Relaxed structures: P6/mmm LaCu2(0001) on P63/mmc Al5C3N(0001)

4 cells of LaCu2(0001) on 7 of Al5C3N(0001), with [2-1-10] along [5-4-10]; the film is strained by +2.6% and +2.6% in the plane and −3.9% along its normal. The learned potential PET-MAD placed the film on the substrate, for up to three pairs of terminations. DFT then relaxed up to 6 Å on each side of the interface, with the rest of the substrate held and the rest of the film rigid, and the same atoms of each slab alone.

The interface (70 Al, 42 C, 24 Cu, 12 La and 14 N atoms), relaxed in r2SCAN+rVV10:
162
Lattice="-1.6611 8.6315 0 -6.6445 -5.7543 0 0 0 43.2" pbc="T T F"
N -4.981 -2.881 6.798
N -6.642 -0.003 6.798
N -3.32 -0.003 6.798
N -8.303 2.874 6.798
N -4.981 2.874 6.798
N -1.659 2.874 6.798
N -3.32 5.751 6.798
Al -6.643 -1.921 6.937
Al -3.321 -1.921 6.937
Al -4.982 0.956 6.937
Al -1.66 0.956 6.937
Al -6.643 3.833 6.937
Al -3.321 3.833 6.937
Al -1.66 6.71 6.937
Al -4.982 -2.881 8.828
Al -6.643 -0.004 8.828
Al -3.321 -0.004 8.828
Al -4.982 2.873 8.828
Al -1.66 2.873 8.828
Al -3.321 5.75 8.828
Al -1.66 8.628 8.828
C -6.642 -1.922 9.149
C -3.32 -1.922 9.149
C -4.981 0.955 9.149
C -1.659 0.955 9.149
C -6.642 3.833 9.149
C -3.32 3.833 9.149
C -1.659 6.71 9.149
Al -6.644 -1.918 11.06
Al -3.322 -1.918 11.06
Al -4.983 0.959 11.06
Al -1.661 0.959 11.06
Al -6.644 3.836 11.06
Al -3.322 3.836 11.06
Al -1.661 6.714 11.06
C -4.983 -2.877 12.05
C -6.644 0 12.05
C -3.322 0 12.05
C 0 0 12.05
C -4.983 2.877 12.05
C -1.661 2.877 12.05
C -3.322 5.754 12.05
Al -6.644 -3.836 13.042
Al -4.983 -0.959 13.042
Al -1.661 -0.959 13.042
Al -6.644 1.918 13.042
Al -3.322 1.918 13.042
Al -4.983 4.795 13.042
Al -1.661 4.795 13.042
C -6.644 -3.836 14.957
C -4.983 -0.959 14.957
C -1.661 -0.959 14.957
C -6.644 1.918 14.957
C -3.322 1.918 14.957
C -4.983 4.795 14.957
C -1.661 4.795 14.957
Al -4.983 -2.877 15.249
Al -6.644 0 15.249
Al -3.322 0 15.249
Al 0 0 15.249
Al -4.983 2.877 15.249
Al -1.661 2.877 15.249
Al -3.322 5.754 15.249
Al -6.644 -3.836 17.239
N -4.983 -2.877 17.239
Al -4.983 -0.959 17.239
Al -1.661 -0.959 17.239
N -6.644 0 17.239
N -3.322 0 17.239
N 0 0 17.239
Al -6.644 1.918 17.239
Al -3.322 1.918 17.239
N -4.983 2.877 17.239
N -1.661 2.877 17.239
Al -4.983 4.795 17.239
Al -1.661 4.795 17.239
N -3.322 5.754 17.239
Al -4.983 -2.877 19.23
Al -6.644 0 19.23
Al -3.322 0 19.23
Al 0 0 19.23
Al -4.983 2.877 19.23
Al -1.661 2.877 19.23
Al -3.322 5.754 19.23
C -6.644 -3.836 19.522
C -4.983 -0.959 19.522
C -1.661 -0.959 19.522
C -6.644 1.918 19.522
C -3.322 1.918 19.522
C -4.983 4.795 19.522
C -1.661 4.795 19.522
Al -6.633 -3.832 21.441
Al -4.986 -0.964 21.439
Al -1.649 -0.945 21.434
Al -6.652 1.913 21.44
Al -3.318 1.918 21.433
Al -4.977 4.779 21.433
Al -1.654 4.807 21.434
C -4.98 -2.889 22.441
C -6.651 0 22.445
C -3.313 0.007 22.419
C -4.978 2.872 22.428
C -1.649 2.883 22.425
C -3.305 5.754 22.408
C -6.64 -5.748 22.456
Al -6.659 -1.919 23.443
Al -3.286 -1.932 23.38
Al -4.983 0.953 23.403
Al -1.667 1.002 23.439
Al -6.615 3.811 23.435
Al -3.288 3.845 23.424
Al -1.691 6.721 23.455
C -3.287 -1.934 25.277
C -4.977 0.943 25.315
C -3.287 3.839 25.338
C -6.627 -1.911 25.376
C -1.674 1.005 25.366
C -6.598 3.818 25.392
C -1.694 6.739 25.395
Al -6.655 -5.69 25.635
Al -4.929 -2.864 25.566
Al -3.309 -0.057 25.587
Al -4.893 2.865 25.647
Al -6.673 0.022 25.654
Al -1.658 2.925 25.82
Al -3.36 5.72 25.756
Cu -6.137 -1.875 27.447
Cu -4.907 0.575 27.378
Cu -2.014 0.96 27.453
Cu -6.605 2.39 27.478
Cu -2.215 7.159 27.483
Cu -5.665 4.641 27.603
Cu -3.238 5.059 28.313
Cu -1.592 3.205 28.492
La -3.301 -1.433 29.14
La -6.371 -4.518 29.412
La -7.174 0.063 29.494
La -4.175 2.498 29.464
Cu -3.181 5.12 30.977
Cu -1.492 3.233 31.092
Cu -5.633 4.699 31.237
Cu -5.637 -2.043 31.272
Cu -2.303 0.811 31.276
Cu -2.373 7.535 31.292
Cu -4.801 0.332 31.455
Cu -6.489 2.294 31.463
La -6.473 -4.435 33.104
La -3.151 -1.558 33.104
La -7.304 -0.119 33.104
La -3.982 2.758 33.104
Cu -5.634 -2.034 34.98
Cu -4.801 0.364 34.98
Cu -2.311 0.844 34.98
Cu -6.464 2.282 34.98
Cu -1.478 3.241 34.98
Cu -5.631 4.68 34.98
Cu -3.142 5.159 34.98
Cu -2.309 7.557 34.98
La -6.464 -4.431 36.547
La -3.142 -1.554 36.547
La -7.294 -0.116 36.547
La -3.972 2.762 36.547

The strained slab of P6/mmm LaCu2(0001) alone (24 Cu and 12 La atoms), relaxed in r2SCAN+rVV10:
36
Lattice="-1.6611 8.6315 0 -6.6445 -5.7543 0 0 0 22.4" pbc="T T F"
Cu -5.616 -2.019 6.777
Cu -4.79 0.365 6.776
Cu -2.294 0.858 6.778
Cu -6.446 2.297 6.774
Cu -1.468 3.242 6.78
Cu -5.62 4.681 6.776
Cu -3.124 5.174 6.778
Cu -2.298 7.558 6.777
La -6.448 -4.425 8.427
La -3.127 -1.548 8.427
La -7.279 -0.107 8.427
La -3.958 2.768 8.427
Cu -5.62 -2.042 10.319
Cu -4.782 0.377 10.319
Cu -2.298 0.836 10.318
Cu -6.451 2.274 10.32
Cu -1.46 3.254 10.317
Cu -5.613 4.693 10.319
Cu -3.128 5.151 10.318
Cu -2.29 7.57 10.319
La -6.446 -4.435 12.14
La -3.123 -1.557 12.14
La -7.276 -0.119 12.14
La -3.954 2.758 12.14
Cu -5.606 -2.033 14.016
Cu -4.773 0.364 14.016
Cu -2.284 0.844 14.016
Cu -6.437 2.283 14.016
Cu -1.451 3.241 14.016
Cu -5.604 4.68 14.016
Cu -3.114 5.16 14.016
Cu -2.281 7.557 14.016
La -6.436 -4.431 15.583
La -3.114 -1.554 15.583
La -7.267 -0.115 15.583
La -3.945 2.762 15.583

The interface (70 Al, 42 C, 24 Cu, 12 La and 14 N atoms), relaxed in r2SCAN+rVV10:
162
Lattice="-1.6611 8.6315 0 -6.6445 -5.7543 0 0 0 43.2" pbc="T T F"
N -4.981 -2.881 6.574
N -6.642 -0.003 6.574
N -3.32 -0.003 6.574
N -8.303 2.874 6.574
N -4.981 2.874 6.574
N -1.659 2.874 6.574
N -3.32 5.751 6.574
Al -6.643 -1.921 6.713
Al -3.321 -1.921 6.713
Al -4.982 0.956 6.713
Al -1.66 0.956 6.713
Al -6.643 3.833 6.713
Al -3.321 3.833 6.713
Al -1.66 6.71 6.713
Al -4.982 -2.881 8.604
Al -6.643 -0.004 8.604
Al -3.321 -0.004 8.604
Al -4.982 2.873 8.604
Al -1.66 2.873 8.604
Al -3.321 5.75 8.604
Al -1.66 8.628 8.604
C -6.642 -1.922 8.924
C -3.32 -1.922 8.924
C -4.981 0.955 8.924
C -1.659 0.955 8.924
C -6.642 3.833 8.924
C -3.32 3.833 8.924
C -1.659 6.71 8.924
Al -6.644 -1.918 10.836
Al -3.322 -1.918 10.836
Al -4.983 0.959 10.836
Al -1.661 0.959 10.836
Al -6.644 3.836 10.836
Al -3.322 3.836 10.836
Al -1.661 6.714 10.836
C -4.983 -2.877 11.826
C -6.644 0 11.826
C -3.322 0 11.826
C 0 0 11.826
C -4.983 2.877 11.826
C -1.661 2.877 11.826
C -3.322 5.754 11.826
Al -6.644 -3.836 12.817
Al -4.983 -0.959 12.817
Al -1.661 -0.959 12.817
Al -6.644 1.918 12.817
Al -3.322 1.918 12.817
Al -4.983 4.795 12.817
Al -1.661 4.795 12.817
C -6.644 -3.836 14.733
C -4.983 -0.959 14.733
C -1.661 -0.959 14.733
C -6.644 1.918 14.733
C -3.322 1.918 14.733
C -4.983 4.795 14.733
C -1.661 4.795 14.733
Al -4.983 -2.877 15.025
Al -6.644 0 15.025
Al -3.322 0 15.025
Al 0 0 15.025
Al -4.983 2.877 15.025
Al -1.661 2.877 15.025
Al -3.322 5.754 15.025
Al -6.644 -3.836 17.015
N -4.983 -2.877 17.015
Al -4.983 -0.959 17.015
Al -1.661 -0.959 17.015
N -6.644 0 17.015
N -3.322 0 17.015
N 0 0 17.015
Al -6.644 1.918 17.015
Al -3.322 1.918 17.015
N -4.983 2.877 17.015
N -1.661 2.877 17.015
Al -4.983 4.795 17.015
Al -1.661 4.795 17.015
N -3.322 5.754 17.015
Al -4.983 -2.877 19.005
Al -6.644 0 19.005
Al -3.322 0 19.005
Al 0 0 19.005
Al -4.983 2.877 19.005
Al -1.661 2.877 19.005
Al -3.322 5.754 19.005
C -6.644 -3.836 19.297
C -4.983 -0.959 19.297
C -1.661 -0.959 19.297
C -6.644 1.918 19.297
C -3.322 1.918 19.297
C -4.983 4.795 19.297
C -1.661 4.795 19.297
Al -6.62 -3.829 21.213
Al -4.965 -0.958 21.211
Al -1.667 -0.993 21.213
Al -6.662 1.93 21.213
Al -3.341 1.929 21.216
Al -4.994 4.79 21.193
Al -1.667 4.778 21.216
C -4.978 -2.878 22.197
C -6.649 -0.003 22.201
C -3.327 -0.018 22.219
C -8.292 2.874 22.215
C -4.998 2.877 22.2
C -1.671 2.882 22.222
C -3.327 5.74 22.203
Al -1.648 0.945 23.095
Al -3.333 -2.006 23.213
Al -6.612 -1.877 23.218
Al -5.047 0.947 23.214
Al -6.592 3.868 23.225
Al -3.406 3.874 23.205
Al -1.639 6.673 23.237
C -1.664 0.959 25.03
C -6.737 -1.933 25.149
Al -3.274 -0.053 25.081
Al -1.749 2.859 25.063
Al -6.628 -5.683 25.178
C -3.332 -1.962 25.163
C -4.962 0.862 25.15
C -3.385 3.844 25.158
C -6.604 3.86 25.176
C -1.644 6.772 25.182
Al -5.051 -2.835 25.519
Al -5 2.774 25.453
Al -3.287 5.771 25.475
Al -6.667 -0.022 25.621
La -4.324 0.299 27.915
La -0.789 3.334 27.893
La -5.031 4.656 27.908
La -1.641 7.394 27.986
Cu -5.875 -4.489 29.646
Cu -5.025 -2.121 29.628
Cu -1.727 0.774 29.629
Cu -5.838 2.243 29.642
Cu -3.371 2.706 29.626
Cu -2.545 -1.622 29.667
Cu -6.678 -0.172 29.659
Cu -2.549 5.098 29.653
La -4.221 0.281 31.5
La -0.887 3.142 31.489
La -5.048 4.584 31.516
La -1.72 7.475 31.499
Cu -5.869 -4.504 33.347
Cu -5.038 -2.106 33.348
Cu -2.546 -1.627 33.347
Cu -6.699 -0.188 33.347
Cu -1.716 0.771 33.348
Cu -5.869 2.209 33.348
Cu -3.377 2.689 33.347
Cu -2.546 5.087 33.348
La -4.201 0.293 35.204
La -0.879 3.17 35.204
La -5.032 4.609 35.204
La -1.709 7.486 35.204
Cu -5.031 -2.1 36.849
Cu -1.709 0.777 36.849
Cu -5.862 2.216 36.849
Cu -2.539 5.093 36.849
Cu -5.863 -4.499 36.853
Cu -2.54 -1.621 36.853
Cu -6.693 -0.183 36.853
Cu -3.371 2.694 36.853

The strained slab of P6/mmm LaCu2(0001) alone (24 Cu and 12 La atoms), relaxed in r2SCAN+rVV10:
36
Lattice="-1.6611 8.6315 0 -6.6445 -5.7543 0 0 0 22.4" pbc="T T F"
La -4.215 0.264 6.733
La -0.893 3.142 6.733
La -5.046 4.58 6.733
La -1.723 7.457 6.733
Cu -5.873 -4.523 8.348
Cu -5.049 -2.142 8.347
Cu -2.551 -1.646 8.348
Cu -6.704 -0.207 8.348
Cu -1.726 0.735 8.347
Cu -5.879 2.174 8.347
Cu -3.382 2.67 8.348
Cu -2.557 5.051 8.347
La -4.216 0.263 10.25
La -0.893 3.141 10.25
La -5.046 4.579 10.25
La -1.724 7.456 10.25
Cu -5.874 -4.528 12.072
Cu -5.043 -2.131 12.072
Cu -2.552 -1.651 12.072
Cu -6.705 -0.212 12.072
Cu -1.721 0.746 12.072
Cu -5.874 2.185 12.072
Cu -3.383 2.665 12.072
Cu -2.552 5.062 12.072
La -4.207 0.269 13.929
La -0.884 3.146 13.929
La -5.037 4.584 13.929
La -1.715 7.462 13.929
Cu -5.868 -4.523 15.577
Cu -5.036 -2.125 15.573
Cu -2.546 -1.646 15.577
Cu -6.699 -0.207 15.577
Cu -1.714 0.753 15.573
Cu -5.867 2.191 15.573
Cu -3.377 2.67 15.577
Cu -2.545 5.068 15.573

The interface (70 Al, 42 C, 24 Cu, 12 La and 14 N atoms), relaxed in r2SCAN+rVV10:
162
Lattice="-1.6611 8.6315 0 -6.6445 -5.7543 0 0 0 43.2" pbc="T T F"
Al -4.984 -2.878 6.686
Al -6.645 -0.001 6.686
Al -3.323 -0.001 6.686
Al -0.001 -0.001 6.686
Al -4.984 2.876 6.686
Al -1.662 2.876 6.686
Al -3.323 5.753 6.686
C -6.645 -3.837 6.929
C -4.984 -0.96 6.929
C -1.662 -0.96 6.929
C -6.645 1.917 6.929
C -3.323 1.917 6.929
C -4.984 4.794 6.929
C -1.662 4.794 6.929
Al -6.641 -3.839 8.871
Al -4.98 -0.961 8.871
Al -1.658 -0.961 8.871
Al -6.641 1.916 8.871
Al -3.319 1.916 8.871
Al -4.98 4.793 8.871
Al -1.658 4.793 8.871
C -4.983 -2.879 9.878
C -6.644 -0.002 9.878
C -3.321 -0.002 9.878
C -4.983 2.875 9.878
C -1.66 2.875 9.878
C -3.321 5.753 9.878
C -1.66 8.63 9.878
Al -6.644 -1.919 10.863
Al -3.322 -1.919 10.863
Al -4.983 0.958 10.863
Al -1.661 0.958 10.863
Al -6.644 3.835 10.863
Al -3.322 3.835 10.863
Al -1.661 6.712 10.863
C -6.644 -1.918 12.776
C -3.322 -1.918 12.776
C -4.983 0.959 12.776
C -1.661 0.959 12.776
C -6.644 3.836 12.776
C -3.322 3.836 12.776
C -1.661 6.713 12.776
Al -4.983 -2.877 13.068
Al -6.644 0 13.068
Al -3.322 0 13.068
Al 0 0 13.068
Al -4.983 2.877 13.068
Al -1.661 2.877 13.068
Al -3.322 5.754 13.068
N -4.983 -2.877 15.059
Al -6.644 -1.918 15.059
Al -3.322 -1.918 15.059
N -6.644 0 15.059
N -3.322 0 15.059
N 0 0 15.059
Al -4.983 0.959 15.059
Al -1.661 0.959 15.059
N -4.983 2.877 15.059
N -1.661 2.877 15.059
Al -6.644 3.836 15.059
Al -3.322 3.836 15.059
N -3.322 5.754 15.059
Al -1.661 6.713 15.059
Al -4.983 -2.877 17.049
Al -6.644 0 17.049
Al -3.322 0 17.049
Al 0 0 17.049
Al -4.983 2.877 17.049
Al -1.661 2.877 17.049
Al -3.322 5.754 17.049
C -6.644 -1.918 17.341
C -3.322 -1.918 17.341
C -4.983 0.959 17.341
C -1.661 0.959 17.341
C -6.644 3.836 17.341
C -3.322 3.836 17.341
C -1.661 6.713 17.341
Al -6.644 -1.918 19.256
Al -3.322 -1.918 19.256
Al -4.983 0.959 19.256
Al -1.661 0.959 19.256
Al -6.644 3.836 19.256
Al -3.322 3.836 19.256
Al -1.661 6.713 19.256
C -4.983 -2.877 20.248
C -6.644 0 20.248
C -3.322 0 20.248
C 0 0 20.248
C -4.983 2.877 20.248
C -1.661 2.877 20.248
C -3.322 5.754 20.248
Al -6.643 1.918 21.169
Al -6.637 -3.857 21.257
Al -1.644 -0.96 21.26
Al -4.993 -0.947 21.26
Al -3.345 1.928 21.254
Al -4.993 4.78 21.259
Al -1.646 4.812 21.255
C -6.641 1.918 23.013
C -6.642 -3.859 23.188
C -1.644 -0.968 23.193
C -4.984 -0.942 23.191
C -3.342 1.933 23.181
C -5.001 4.785 23.185
C -1.643 4.809 23.183
Al -1.659 2.879 23.436
Al -4.984 -2.863 23.473
Al -3.307 0.003 23.457
Al -6.631 0.094 23.503
Al -8.225 2.819 23.502
Al -5.073 2.85 23.51
Al -3.341 5.732 23.465
Al -6.643 -3.875 25.337
Al -3.36 1.943 25.326
Al -1.625 4.818 25.332
Al -1.632 -0.966 25.37
Al -4.992 -0.922 25.402
N -5.008 -2.863 25.521
N -6.646 0.041 25.502
N -3.297 0.018 25.505
N -8.267 2.856 25.511
N -5.018 2.851 25.504
N -1.662 2.878 25.456
Al -5.015 4.761 25.464
N -3.326 5.73 25.508
Al -6.635 1.912 26.029
Cu -2.587 0.425 27.527
Cu -1.605 2.937 27.47
Cu -5.582 -2.403 27.588
Cu -3.308 5.128 27.558
Cu -2.286 7.448 27.898
Cu -5.047 0.077 28.02
Cu -5.658 4.353 28.247
Cu -6.535 2.028 28.604
La -7.484 -0.611 29.436
La -6.795 -4.556 29.522
La -3.198 -1.756 29.506
La -3.794 2.533 29.505
Cu -6.56 2.015 31.142
Cu -5.745 4.392 31.167
Cu -4.92 0.119 31.271
Cu -2.385 7.293 31.345
Cu -5.721 -2.299 31.406
Cu -2.426 0.567 31.472
Cu -3.252 4.899 31.45
Cu -1.576 2.983 31.567
La -6.562 -4.698 33.188
La -3.24 -1.821 33.188
La -7.393 -0.383 33.188
La -4.07 2.494 33.188
Cu -5.722 -2.297 35.064
Cu -4.889 0.1 35.064
Cu -2.4 0.58 35.064
Cu -6.553 2.019 35.064
Cu -1.567 2.978 35.064
Cu -5.72 4.416 35.064
Cu -3.231 4.896 35.064
Cu -2.398 7.293 35.064
La -6.553 -4.695 36.631
La -3.23 -1.818 36.631
La -7.383 -0.379 36.631
La -4.061 2.498 36.631
